Relaxed point defects in Hf2CrCo3 (R-3m)

Each is one defect in a periodic cell, named by the atoms that it adds and removes. Nearby atoms may have rearranged, and its site needn't be the most stable one. Unless it was free, the lattice is the bulk crystal's, which may come from another functional.

One Hf vacancy (Co24Cr8Hf15, net moment 44.1 μB), relaxed in r2SCAN:
47
Lattice="-9.8691 0 0 4.9346 8.5469 0 -4.9346 -2.849 -8.0618" pbc="T T T"
Cr 0 5.698 -8.046
Hf -9.869 0 -7.528
Hf -4.935 0.064 -7.533
Hf -7.346 4.241 -7.533
Hf -2.523 4.241 -7.533
Co -13.569 -2.136 -6.058
Co -6.169 -2.136 -6.058
Co -6.154 2.145 -6.056
Co -3.715 2.145 -6.056
Co -9.869 4.273 -6.058
Co -4.935 4.257 -6.056
Co -7.391 0.002 -6.042
Co -2.478 0.002 -6.042
Co -8.629 2.146 -6.042
Co -1.241 2.146 -6.042
Co -6.172 6.4 -6.042
Co -3.697 6.4 -6.042
Hf -9.869 0 -4.501
Hf -4.935 -0.253 -4.426
Hf -7.621 4.4 -4.426
Hf -2.248 4.4 -4.426
Cr -12.29 -1.398 -4.01
Cr -7.448 -1.398 -4.01
Cr -9.869 2.795 -4.01
Cr -4.935 2.849 -4.022
Hf -7.365 1.446 -3.558
Hf -2.504 1.446 -3.558
Hf -4.935 5.655 -3.558
Co -8.647 -0.706 -1.997
Co -6.207 -0.665 -2.011
Co -3.663 -0.665 -2.011
Co -1.222 -0.706 -1.997
Co -4.935 1.442 -1.993
Co 0 1.411 -1.997
Co -8.614 3.504 -2.011
Co -1.255 3.504 -2.011
Co -6.153 3.553 -1.993
Co -3.716 3.553 -1.993
Co -7.342 5.708 -2.011
Co -2.527 5.708 -2.011
Hf 0 5.698 -1.018
Hf -7.398 1.427 -0.503
Hf -2.471 1.427 -0.503
Hf -4.935 5.694 -0.503
Cr -4.935 -0.004 -0.019
Cr -7.406 4.276 -0.019
Cr -2.463 4.276 -0.019

One Cr vacancy (Co24Cr7Hf16, net moment 40.4 μB), relaxed in r2SCAN:
47
Lattice="-9.8691 0 0 4.9346 8.5469 0 -4.9346 -2.849 -8.0618" pbc="T T T"
Hf -4.935 0.015 -7.559
Hf -7.389 4.266 -7.559
Hf -2.48 4.266 -7.559
Hf -9.869 0 -7.544
Co -6.169 2.136 -6.05
Co -3.7 2.136 -6.05
Co -4.935 4.274 -6.05
Co 0 4.324 -6.093
Co -1.19 6.385 -6.093
Co 1.19 6.385 -6.093
Co -7.391 -0.012 -6.045
Co -2.478 -0.012 -6.045
Co -8.64 2.153 -6.045
Co -1.229 2.153 -6.045
Co -6.184 6.407 -6.045
Co -3.685 6.407 -6.045
Hf -9.869 0 -4.526
Hf -4.935 0.015 -4.539
Hf -7.389 4.266 -4.539
Hf -2.481 4.266 -4.539
Cr -7.402 -1.424 -4.031
Cr -2.467 -1.424 -4.031
Cr -4.935 2.849 -4.031
Cr 0 2.849 -4.031
Hf -7.389 1.432 -3.523
Hf -2.481 1.432 -3.523
Hf -4.935 5.683 -3.523
Hf 0 5.698 -3.536
Co -11.059 -0.687 -1.969
Co -8.679 -0.687 -1.969
Co -6.184 -0.709 -2.017
Co -3.685 -0.709 -2.017
Co -9.869 1.374 -1.969
Co -4.935 1.424 -2.012
Co -8.64 3.545 -2.017
Co -1.229 3.545 -2.017
Co -6.169 3.562 -2.012
Co -3.7 3.562 -2.012
Co -7.391 5.71 -2.017
Co -2.478 5.71 -2.017
Hf -7.389 1.432 -0.503
Hf -2.48 1.432 -0.503
Hf -4.935 5.683 -0.503
Hf 0 5.698 -0.518
Cr -4.935 0 0
Cr -2.467 4.273 0
Cr 2.467 4.273 0

One Co vacancy (Co23Cr8Hf16, net moment 41.6 μB), relaxed in r2SCAN:
47
Lattice="-9.8691 0 0 4.9346 8.5469 0 -4.9346 -2.849 -8.0618" pbc="T T T"
Cr -9.871 -2.808 -8.057
Cr -4.933 -2.808 -8.057
Hf -9.88 0.043 -7.567
Hf -4.924 0.043 -7.567
Hf -7.402 4.331 -7.593
Hf -2.467 4.326 -7.498
Co -8.646 2.141 -6.057
Co -6.158 2.141 -6.057
Co -3.69 2.129 -6.055
Co -1.245 2.129 -6.055
Co -13.559 -2.129 -6.037
Co -11.114 -2.129 -6.037
Co -7.402 0 -6.046
Co -2.467 0 -6.046
Co -4.935 4.273 -6.046
Co 0 4.273 -6.046
Co -3.711 6.406 -6.036
Co -1.223 6.406 -6.036
Hf -7.402 4.221 -4.595
Hf -9.88 -0.043 -4.526
Hf -4.924 -0.043 -4.526
Hf -2.467 4.216 -4.5
Cr -9.871 2.808 -4.035
Cr -4.933 2.808 -4.035
Cr -7.402 7.031 -3.962
Cr -2.467 7.097 -4.025
Hf -7.402 1.388 -3.569
Hf -2.467 1.373 -3.489
Hf -4.892 5.651 -3.538
Hf -0.042 5.651 -3.538
Co -8.606 3.621 -2.063
Co -6.198 3.621 -2.063
Co -8.653 -0.693 -2.022
Co -6.151 -0.693 -2.022
Co -4.935 1.424 -2.015
Co 0 1.424 -2.015
Co -3.718 3.542 -2.009
Co -1.216 3.542 -2.009
Co -2.467 5.698 -2.015
Co 1.264 7.774 -1.968
Co 3.671 7.774 -1.968
Hf -7.402 1.476 -0.542
Hf -2.467 1.461 -0.462
Hf -4.892 5.745 -0.493
Hf -0.042 5.745 -0.493
Cr 2.467 4.365 -0.069
Cr -2.467 4.299 -0.006
